Relaxed crystal structures

La3Ir2In2Si2 (P-4m2), relaxed in PBEsol:
{"group": "P-4m2", "cell": {"a": 4.112, "c": 12.184}, "sites": [["La", "1a", 0, 0, 0], ["La", "2g", 0, 0.5, 0.7212], ["Si", "2f", 0.5, 0.5, 0.0976], ["Ir", "2g", 0, 0.5, 0.2129], ["In", "2g", 0, 0.5, 0.4422]]}
